Relaxed point defects in MgZn4O5 (Cmc21)

Each is one defect in a periodic cell, named by the atoms that it adds and removes. Nearby atoms may have rearranged, and its site needn't be the most stable one. Unless it was free, the lattice is the bulk crystal's, which may come from another functional.

Zn in place of one O atom (Mg8O39Zn33, charge +2), relaxed in r2SCAN:
80
Lattice="-8.1014 -2.8065 5.1938 8.1014 2.8065 5.1938 -8.1014 8.4195 0" pbc="T T T"
O -9.645 7.502 1.933
O 0.079 1.875 2.013
O -8.093 4.696 1.977
O -4.863 4.659 1.969
O -1.606 4.659 1.992
O -6.458 7.527 1.98
O -3.251 7.515 1.978
O -3.19 1.873 2.111
Zn -11.16 6.446 2.444
Zn -4.845 0.993 2.536
Zn -1.546 0.908 2.638
Zn 1.728 0.96 2.614
Mg 0.002 3.745 2.625
Zn -6.486 3.768 2.636
Zn -3.238 3.79 2.637
Zn -4.857 6.534 2.565
Zn -1.638 6.534 2.593
Mg -8.057 6.56 2.591
Zn -4.858 -1.207 4.257
O -6.578 -1.952 4.477
O -11.24 6.463 4.47
O -4.863 6.516 4.542
O -0.009 9.309 4.545
O -8.091 0.884 4.63
O -1.615 0.917 4.611
O 1.644 0.947 4.599
O -12.965 3.73 4.565
O -9.706 3.712 4.573
O -6.482 3.719 4.613
O -3.254 3.73 4.614
O 0.001 3.726 4.587
O -8.098 6.523 4.552
O -1.601 6.535 4.569
O 1.609 6.518 4.585
O -3.264 9.355 4.599
O -4.851 0.758 4.778
O 3.234 3.776 4.872
Zn -6.474 7.45 5.149
Zn -3.241 7.43 5.138
Zn -1.599 10.29 5.144
Mg -8.088 -0.974 5.236
Zn -9.724 1.861 5.207
Zn -6.508 1.874 5.209
Zn -3.207 1.884 5.184
Mg -0.004 1.867 5.175
Zn -14.601 4.623 5.194
Zn -11.33 4.619 5.193
Mg -8.109 4.664 5.179
Zn -4.871 4.674 5.221
Zn -1.623 4.678 5.203
Zn -9.702 7.46 5.201
Mg -0.005 7.467 5.203
Zn 3.237 7.468 5.182
Zn 3.246 1.842 5.282
Zn 1.507 4.711 5.343
Zn 4.948 4.709 5.338
Zn -4.778 -0.235 6.53
O -0.071 1.89 7.137
O -8.143 4.682 7.142
O -6.522 7.405 7.13
O -3.239 7.413 7.12
O -3.322 1.841 7.205
O -6.464 1.866 7.223
O -4.874 4.65 7.199
O -1.587 4.656 7.182
O -9.787 7.478 7.19
O 3.242 1.827 7.344
O 1.594 4.659 7.307
Zn 1.446 0.826 7.649
Zn -1.66 0.93 7.82
Zn -6.543 3.808 7.794
Zn -3.213 3.804 7.788
Mg -8.153 6.524 7.777
Zn -4.874 6.54 7.779
Zn -1.599 6.528 7.792
Zn -11.42 6.552 7.815
Mg -0.024 3.712 7.861
Zn -4.901 1.503 8.262
O -1.619 0.953 9.795
O -3.245 3.707 9.769

Zn in place of one O atom (Mg8O39Zn33, charge +4), loosely relaxed in r2SCAN:
80
Lattice="-8.1014 -2.8065 5.1938 8.1014 2.8065 5.1938 -8.1014 8.4195 0" pbc="T T T"
O -8.064 4.634 1.897
O -1.596 4.608 1.949
O -6.475 7.448 1.948
O -3.271 7.449 1.923
O 0.06 1.862 1.995
O -4.861 4.639 1.961
O -9.66 7.453 1.955
O -3.185 1.866 2.16
Zn -4.844 0.943 2.463
Zn -11.228 6.453 2.499
Zn -1.564 0.857 2.626
Mg 0.022 3.72 2.621
Zn -6.477 3.751 2.614
Zn -3.236 3.79 2.628
Mg -8.081 6.467 2.551
Zn -4.864 6.51 2.577
Zn -1.655 6.461 2.554
Zn 1.35 0.705 2.758
O -6.515 -1.934 4.544
Zn -4.836 -1.093 4.501
O -12.968 3.693 4.542
O -9.733 3.651 4.541
O 1.699 6.386 4.472
O -11.264 6.477 4.525
O -8.09 6.519 4.516
O -4.848 6.528 4.539
O -1.592 6.54 4.518
O 0.024 9.269 4.522
O -8.16 0.842 4.617
O -1.575 0.891 4.6
O 1.64 0.929 4.623
O -0.017 3.68 4.58
O -6.521 3.768 4.603
O -3.255 3.764 4.608
O -3.244 9.331 4.596
O -4.876 0.866 4.743
O 3.234 3.764 4.925
Zn -6.656 1.929 5.035
Zn -3.111 1.919 5.027
Zn -11.34 4.606 5.134
Mg -8.177 4.672 5.144
Mg 0.052 7.406 5.124
Mg -8.078 -1.007 5.224
Zn -9.799 1.8 5.174
Mg 0.001 1.842 5.237
Zn 3.264 1.828 5.249
Zn -14.585 4.617 5.157
Zn -4.886 4.686 5.176
Zn -1.605 4.697 5.154
Zn -9.687 7.44 5.185
Zn -6.467 7.416 5.178
Zn -3.224 7.405 5.183
Zn 3.237 7.488 5.208
Zn -1.555 10.225 5.186
Zn 1.447 4.597 5.421
Zn 5.019 4.588 5.411
Zn -4.881 0.842 6.675
O -8.214 4.71 7.107
O -1.541 4.655 7.13
O -6.488 7.421 7.139
O -3.216 7.405 7.142
O -6.406 1.839 7.232
O -3.359 1.835 7.249
O -0.059 1.839 7.186
O -4.884 4.624 7.169
O -9.762 7.483 7.173
O 3.251 1.817 7.324
O 1.58 4.633 7.362
Zn -6.614 3.864 7.64
Zn 1.529 0.845 7.713
Zn -3.162 3.876 7.67
Zn -1.67 0.917 7.842
Zn -4.856 6.537 7.764
Zn -1.565 6.523 7.761
Mg -8.104 6.555 7.762
Mg -0.041 3.664 7.856
Zn -11.053 6.314 7.921
Zn -4.89 2.32 8.757
O -3.343 3.577 9.682
O -1.589 0.882 9.808

Zn in place of one O atom (Mg8O39Zn33, charge -2), loosely relaxed in r2SCAN:
80
Lattice="-8.1014 -2.8065 5.1938 8.1014 2.8065 5.1938 -8.1014 8.4195 0" pbc="T T T"
O -3.347 7.161 1.916
O -9.724 7.492 1.874
O -3.274 1.901 2.012
O 0.031 1.935 2.021
O -4.875 4.587 1.975
O -8.096 4.667 1.984
O -1.563 4.665 2.008
O -6.49 7.489 1.998
Zn -1.62 0.957 2.478
Mg -8.123 6.551 2.468
Zn -4.857 0.935 2.638
Zn -3.207 3.765 2.629
Zn -4.981 6.412 2.638
Zn -1.599 6.564 2.577
Zn -3.473 8.999 2.559
Zn 1.567 0.921 2.656
Zn -6.488 3.742 2.658
Mg 0.031 3.762 2.662
O -11.481 6.432 4.283
O -8.097 6.52 4.435
O -1.594 0.929 4.475
O -12.991 3.721 4.538
O -3.298 9.328 4.548
O -6.486 -1.843 4.594
O -4.837 0.924 4.625
O 1.565 0.933 4.617
O -8.071 0.98 4.604
O -3.228 3.723 4.613
O 0.001 3.721 4.608
O -9.696 3.761 4.599
O -6.507 3.76 4.631
O 3.235 3.759 4.57
O -4.904 6.514 4.599
O -1.589 6.535 4.558
O 1.604 6.537 4.586
O 0.056 9.299 4.696
Zn -9.838 7.386 4.798
Zn -1.63 10.36 5
Zn -3.239 7.434 5.124
Zn -4.793 -0.976 5.197
Zn -3.178 1.828 5.231
Zn -9.714 1.891 5.23
Zn -6.437 1.89 5.237
Mg -0.041 1.857 5.248
Zn 3.203 1.882 5.16
Zn -4.846 4.641 5.228
Zn -14.538 4.724 5.224
Zn -11.359 4.681 5.163
Mg -8.112 4.723 5.213
Zn -1.617 4.679 5.219
Zn 1.618 4.668 5.231
Zn 4.804 4.734 5.235
Mg 0 7.429 5.234
Zn -6.53 7.476 5.183
Zn 3.226 7.484 5.197
Mg -8.015 -0.849 5.282
O 3.195 1.913 7.123
O -3.212 7.429 7.088
Zn -9.958 7.618 7.082
O -4.931 -0.962 7.19
O -6.455 1.845 7.212
O -3.168 1.889 7.225
O 0.137 2.092 7.182
O -8.055 4.717 7.183
O -4.856 4.665 7.2
O -1.595 4.699 7.203
O 1.65 4.717 7.203
O -6.447 7.478 7.168
Zn -3.283 9.343 7.526
Zn -4.791 0.925 7.788
Zn 1.614 0.943 7.798
Zn -6.457 3.706 7.808
Zn -3.219 3.76 7.806
Mg 0.044 3.874 7.847
Zn -4.812 6.554 7.764
Zn -1.621 6.563 7.821
Zn -1.371 1.151 8.02
Mg -7.912 6.5 7.963
O -3.234 3.79 9.782
O -1.583 1.12 10.002

Zn in place of one O atom (Mg8O39Zn33, charge -4), loosely relaxed in r2SCAN:
80
Lattice="-8.1014 -2.8065 5.1938 8.1014 2.8065 5.1938 -8.1014 8.4195 0" pbc="T T T"
O -9.709 7.487 1.906
O -3.304 1.908 2.028
O -0.268 1.867 1.957
O -1.55 4.613 2.043
O -8.112 4.671 2.01
O -4.853 4.685 2.027
O -6.6 7.313 2.022
O -3.112 7.352 2.009
Zn -4.929 0.901 2.446
Zn 1.357 0.852 2.583
Mg 0.083 3.668 2.613
Mg -8.213 6.497 2.648
Zn -4.851 6.623 2.562
Zn -1.772 0.875 2.654
Zn -6.471 3.769 2.665
Zn -3.226 3.763 2.653
Zn -1.51 6.467 2.651
O -11.244 6.461 4.239
O -6.596 -1.939 4.3
O -4.906 0.838 4.445
O -4.863 6.507 4.548
O -8.084 0.901 4.63
O -1.696 0.905 4.619
O 1.453 0.867 4.645
O -9.693 3.743 4.629
O -6.498 3.725 4.641
O -3.254 3.701 4.629
O -0.018 3.71 4.577
O -12.935 3.76 4.613
O -8.156 6.484 4.586
O -1.544 6.51 4.621
O 1.601 6.618 4.632
O -3.153 9.3 4.558
O 0.067 9.339 4.601
Zn 3.196 1.91 4.777
O 3.216 3.953 4.835
Zn -4.849 -1.16 4.899
Zn -6.507 7.418 5.149
Zn -3.23 7.431 5.108
Zn -1.575 10.324 5.123
Mg -8.044 -0.975 5.213
Zn -6.416 1.819 5.245
Zn -3.366 1.779 5.242
Mg -0.105 1.86 5.21
Zn -1.637 4.638 5.238
Zn -4.862 4.662 5.232
Zn -11.325 4.759 5.236
Zn -9.827 7.434 5.238
Zn -9.672 1.887 5.271
Mg -8.097 4.665 5.256
Zn 1.512 4.747 5.264
Zn 4.938 4.729 5.258
Zn -14.535 4.768 5.269
Mg -0.002 7.515 5.259
Zn 3.253 7.505 5.251
O 3.196 1.872 6.914
O -0.073 1.949 7.145
O -6.372 7.437 7.119
O -3.184 7.423 7.087
Zn -4.846 -0.935 7.161
O -6.528 1.986 7.215
O -3.216 2.05 7.197
O -8.077 4.733 7.208
O -4.853 4.729 7.216
O -1.566 4.708 7.216
O 1.524 4.717 7.237
O -9.37 7.548 7.169
Zn 1.571 0.935 7.534
Zn -3.292 9.351 7.484
Zn -11.001 6.515 7.702
Zn -1.702 0.936 7.771
Zn -6.465 3.806 7.846
Zn -3.212 3.864 7.845
Zn -4.779 6.602 7.837
Mg -0.018 3.739 7.872
Mg -7.911 6.558 7.859
Zn -1.61 6.554 7.852
Zn -4.835 1.147 8.02
O -1.595 0.981 9.762
O -3.206 3.808 9.824

Zn in place of one O atom (Mg8O39Zn33, charge +3, atomic moments summing to 0.6 μB), relaxed in r2SCAN:
80
Lattice="-8.1014 -2.8065 5.1938 8.1014 2.8065 5.1938 -8.1014 8.4195 0" pbc="T T T"
O -8.059 4.658 1.913
O -9.675 7.471 1.939
O -6.466 7.492 1.946
O -3.277 7.494 1.928
O 0.06 1.868 1.999
O -4.853 4.645 1.954
O -1.596 4.638 1.958
O -3.191 1.859 2.148
Zn -11.255 6.481 2.496
Mg -8.077 6.516 2.547
Zn -4.835 0.933 2.587
Zn -1.552 0.879 2.644
Zn -6.472 3.748 2.626
Mg 0.033 3.734 2.615
Zn -3.227 3.772 2.634
Zn -4.867 6.523 2.564
Zn -1.669 6.51 2.562
Zn 1.566 0.854 2.657
O -6.536 -1.943 4.528
O -12.974 3.69 4.538
O -9.73 3.658 4.535
O 1.689 6.395 4.469
O -11.262 6.465 4.512
O -8.095 6.513 4.514
O -4.857 6.523 4.534
O -1.595 6.54 4.531
O 0.008 9.27 4.524
O -8.122 0.865 4.638
O -1.6 0.907 4.617
O 1.639 0.931 4.592
O -6.506 3.74 4.612
O -3.244 3.742 4.615
O 0 3.697 4.578
O -3.266 9.347 4.556
Zn -4.844 -1.135 4.652
O -4.864 0.837 4.769
O 3.236 3.776 4.895
Zn -6.56 1.896 5.144
Zn -3.173 1.894 5.141
Zn -11.34 4.593 5.14
Mg -8.158 4.66 5.136
Zn -3.233 7.435 5.149
Mg 0.049 7.41 5.135
Mg -8.088 -0.996 5.227
Zn -9.78 1.804 5.173
Mg 0.001 1.846 5.215
Zn -14.6 4.609 5.156
Zn -4.874 4.678 5.172
Zn -1.602 4.69 5.155
Zn -9.687 7.447 5.18
Zn -6.478 7.435 5.161
Zn 3.24 7.465 5.185
Zn -1.586 10.239 5.156
Zn 3.246 1.847 5.253
Zn 1.482 4.612 5.416
Zn 4.99 4.6 5.402
Zn -4.863 0.392 6.826
O -8.189 4.693 7.102
O -1.54 4.66 7.14
O -6.51 7.423 7.135
O -3.23 7.425 7.123
O -6.343 1.775 7.223
O -3.41 1.78 7.224
O -0.058 1.859 7.176
O -4.872 4.627 7.167
O -9.775 7.486 7.164
O 3.24 1.83 7.293
O 1.603 4.638 7.354
Zn 1.538 0.861 7.708
Zn -6.593 3.842 7.654
Zn -3.157 3.853 7.682
Zn -1.672 0.927 7.824
Zn -11.281 6.479 7.812
Mg -8.139 6.544 7.758
Zn -4.866 6.544 7.755
Zn -1.582 6.544 7.751
Mg -0.019 3.685 7.873
Zn -4.888 2.199 8.622
O -3.319 3.589 9.68
O -1.6 0.903 9.794

Zn in place of one O atom (Mg8O39Zn33, charge -3, atomic moments summing to 0.6 μB), loosely relaxed in r2SCAN:
80
Lattice="-8.1014 -2.8065 5.1938 8.1014 2.8065 5.1938 -8.1014 8.4195 0" pbc="T T T"
O -9.69 7.496 1.913
O -0.184 1.844 1.96
O -3.28 1.904 2.02
O -1.564 4.59 2.028
O -8.098 4.685 1.997
O -4.867 4.681 2.013
O -3.12 7.281 1.962
O -6.573 7.405 2.012
Zn -4.914 0.914 2.458
Zn -1.742 0.889 2.647
Mg 0.066 3.67 2.614
Zn -3.24 3.763 2.646
Zn -1.501 6.444 2.631
Mg -8.171 6.516 2.628
Zn -4.864 6.606 2.56
Zn 1.359 0.859 2.714
Zn -6.474 3.753 2.654
O -11.195 6.44 4.261
O -6.514 -1.894 4.416
O -4.892 0.866 4.451
O -4.864 6.52 4.544
O -3.184 9.321 4.51
O -8.086 0.897 4.625
O -1.675 0.913 4.62
O -12.945 3.75 4.604
O -9.672 3.724 4.597
O -6.489 3.728 4.626
O -3.25 3.708 4.625
O -0.019 3.704 4.581
O -8.113 6.493 4.573
O -1.55 6.523 4.601
O 1.597 6.608 4.617
O 0.051 9.35 4.597
O 1.462 0.876 4.71
O 3.221 3.932 4.806
Zn -4.741 -1.101 4.918
Zn 3.193 1.911 4.873
Zn -3.228 7.446 5.102
Zn -1.603 10.313 5.133
Mg -8.054 -0.972 5.203
Zn -6.428 1.825 5.227
Zn -3.345 1.795 5.228
Zn -14.543 4.745 5.24
Zn -11.309 4.705 5.192
Mg -8.091 4.663 5.235
Zn -4.861 4.669 5.217
Zn -1.635 4.656 5.22
Zn 4.935 4.727 5.249
Zn -9.769 7.437 5.202
Zn -6.486 7.421 5.199
Mg -0.003 7.516 5.244
Zn 3.25 7.491 5.234
Zn -9.68 1.875 5.254
Mg -0.101 1.871 5.257
Zn 1.514 4.742 5.261
O 3.216 1.868 6.967
O -3.191 7.426 7.079
Zn -4.856 -0.88 7.197
O -0.068 1.923 7.196
O -6.596 2.036 7.19
O -3.258 1.987 7.203
O -4.85 4.724 7.201
O -1.579 4.69 7.2
O 1.529 4.702 7.228
O -8.105 4.755 7.189
O -9.494 7.509 7.164
O -6.407 7.458 7.17
Zn -3.258 9.345 7.507
Zn 1.598 0.951 7.63
Zn -11.07 6.392 7.666
Zn -1.705 0.923 7.779
Zn -3.22 3.827 7.821
Zn -6.486 3.852 7.833
Mg -7.976 6.576 7.85
Zn -4.79 6.596 7.824
Zn -1.602 6.55 7.819
Mg -0.022 3.74 7.871
Zn -4.955 1.22 8.003
O -1.597 0.968 9.76
O -3.214 3.794 9.8

One Zn vacancy (Mg18O90Zn71, charge -2), relaxed in r2SCAN:
179
Lattice="8.1014 8.4195 -5.1938 -8.1014 8.4195 5.1938 8.1014 -2.8065 10.3876" pbc="T T T"
O 6.478 7.468 -3.209
Zn 4.85 6.522 -2.59
Mg 8.09 6.544 -2.586
Zn 6.467 9.341 -2.602
O 3.226 3.937 -0.67
O 8.111 6.523 -0.616
O 1.564 6.581 -0.6
O 4.885 6.564 -0.614
O 3.225 9.336 -0.616
O 6.485 9.361 -0.612
O 1.6 12.143 -0.608
O 4.85 12.138 -0.623
Mg 0.012 1.868 0.015
Zn 4.842 4.63 -0.004
Zn 1.621 4.657 0.009
Mg 8.11 4.672 0.021
Zn 3.23 7.433 -0.024
Mg -0.033 7.489 0.025
Zn 6.495 7.484 -0.006
Zn 9.733 7.484 -0.005
Zn 1.607 10.272 0.009
Zn 4.847 10.265 -0.01
Mg 8.101 10.283 -0.007
Mg -0.007 13.069 0.027
Zn 3.231 13.074 0.004
O -0.039 1.895 1.987
O -1.625 4.684 1.987
O 1.584 4.697 2
O 4.883 4.702 1.987
O 8.115 4.7 1.987
O -0.025 7.518 1.989
O 3.23 7.489 1.971
O 6.507 7.491 1.986
O 9.721 7.478 1.989
O -1.623 10.295 1.958
O 1.588 10.28 1.991
O 4.859 10.29 1.977
O 8.105 10.316 1.965
O -0.007 13.101 1.992
O 3.231 13.089 1.988
O 1.596 15.874 2.001
O 3.229 1.88 2.227
Zn 1.621 0.945 2.537
Zn 3.24 3.741 2.528
Zn 6.482 3.737 2.594
Zn 9.733 3.746 2.604
Zn -3.251 3.75 2.583
Mg -0.011 3.75 2.602
Zn -1.655 6.568 2.617
Zn 1.599 6.557 2.593
Zn 4.863 6.567 2.573
Mg 8.111 6.557 2.606
Zn 11.364 6.565 2.583
Zn -3.286 9.383 2.644
Mg -0.038 9.371 2.628
Zn 3.227 9.361 2.576
Zn 6.492 9.362 2.587
Zn 9.741 9.369 2.559
Zn -1.642 12.146 2.609
Zn 1.61 12.153 2.61
Zn 4.861 12.17 2.584
Zn 3.24 14.986 2.584
O -6.683 9.239 4.527
O -3.065 9.251 4.515
O 1.582 0.917 4.586
O 4.906 0.918 4.57
O -0.01 3.72 4.569
O 9.722 3.748 4.582
O 3.239 3.781 4.574
O 6.51 3.753 4.584
O -4.866 6.506 4.577
O -1.612 6.518 4.588
O 8.109 6.53 4.572
O 11.331 6.541 4.571
O 1.592 6.577 4.581
O 4.87 6.565 4.563
O 14.561 6.566 4.592
O 0.038 9.359 4.585
O 3.257 9.365 4.562
O 6.511 9.368 4.574
O 9.711 9.36 4.555
O -1.587 12.18 4.587
O 1.624 12.174 4.592
O 4.881 12.164 4.569
O 3.255 14.959 4.577
Zn 3.246 1.862 5.061
Zn 6.5 1.87 5.182
Zn -1.631 4.669 5.191
Zn 1.61 4.688 5.159
Zn 4.865 4.676 5.163
Mg 8.115 4.673 5.206
Zn 11.357 4.665 5.197
Zn -6.468 7.502 5.202
Zn -3.272 7.505 5.188
Mg -0.032 7.499 5.187
Zn 3.234 7.483 5.162
Zn 6.491 7.491 5.181
Zn 9.725 7.492 5.192
Zn 12.948 7.489 5.182
Zn -1.655 10.3 5.196
Zn 1.633 10.296 5.199
Zn 4.876 10.289 5.175
Mg 8.118 10.298 5.195
Zn 3.258 13.091 5.19
Zn 6.505 13.103 5.192
O 3.248 1.878 7.101
O 3.248 7.5 7.145
O 4.886 -0.937 7.169
O 6.509 1.869 7.174
O 9.705 1.864 7.161
O -1.607 4.664 7.178
O 1.607 4.681 7.153
O 4.877 4.689 7.153
O 8.11 4.698 7.167
O 11.332 4.669 7.176
O -3.23 7.469 7.18
O 0.003 7.506 7.157
O 6.507 7.492 7.163
O 9.705 7.484 7.177
O 12.941 7.485 7.171
O -1.581 10.296 7.184
O 1.626 10.296 7.181
O 4.885 10.306 7.155
O 8.118 10.325 7.16
O 3.253 13.102 7.172
O 6.516 13.099 7.176
Zn 3.246 3.746 7.732
Zn -3.255 9.383 7.715
Mg 8.115 0.932 7.808
Zn 11.339 0.901 7.841
Zn 4.861 0.954 7.75
Zn 6.49 3.739 7.782
Zn 9.719 3.712 7.817
Mg 0.01 3.751 7.785
Zn -1.613 6.546 7.781
Mg 8.102 6.549 7.799
Zn 11.329 6.539 7.788
Zn 1.625 6.553 7.757
Zn 4.869 6.564 7.757
Mg 0.012 9.363 7.787
Zn 3.262 9.375 7.765
Zn 6.505 9.366 7.781
Zn 9.725 9.358 7.798
Zn 4.886 12.183 7.78
Mg 8.13 12.185 7.82
O 4.848 0.943 9.745
O 0.011 3.725 9.746
O 3.233 3.739 9.718
O 4.855 6.548 9.731
O 1.612 6.553 9.736
O 0.021 9.338 9.749
O 3.247 9.361 9.738
O 8.072 0.929 9.774
O 6.475 3.752 9.764
O -1.587 6.547 9.765
O 8.087 6.531 9.76
O 6.492 9.351 9.756
O 8.087 12.092 9.778
O 4.873 12.165 9.759
Zn 3.233 1.878 10.365
Zn 6.47 1.879 10.387
Zn 1.63 4.689 10.378
Zn 4.841 4.679 10.367
Zn -3.221 7.481 10.37
Mg 0.017 7.484 10.388
Zn 3.236 7.483 10.356
Zn 6.464 7.483 10.384
Zn 1.632 10.288 10.394
Zn 4.865 10.286 10.372
Zn 6.511 13.106 10.38
O 1.624 4.67 12.34
O 4.847 4.684 12.331
O 0.01 7.514 12.337
O 3.231 7.49 12.31
O 4.861 10.283 12.337
O 3.232 1.877 12.35
Zn 3.244 3.765 12.988
Zn -1.573 6.561 12.999
Zn 1.657 6.56 13.053
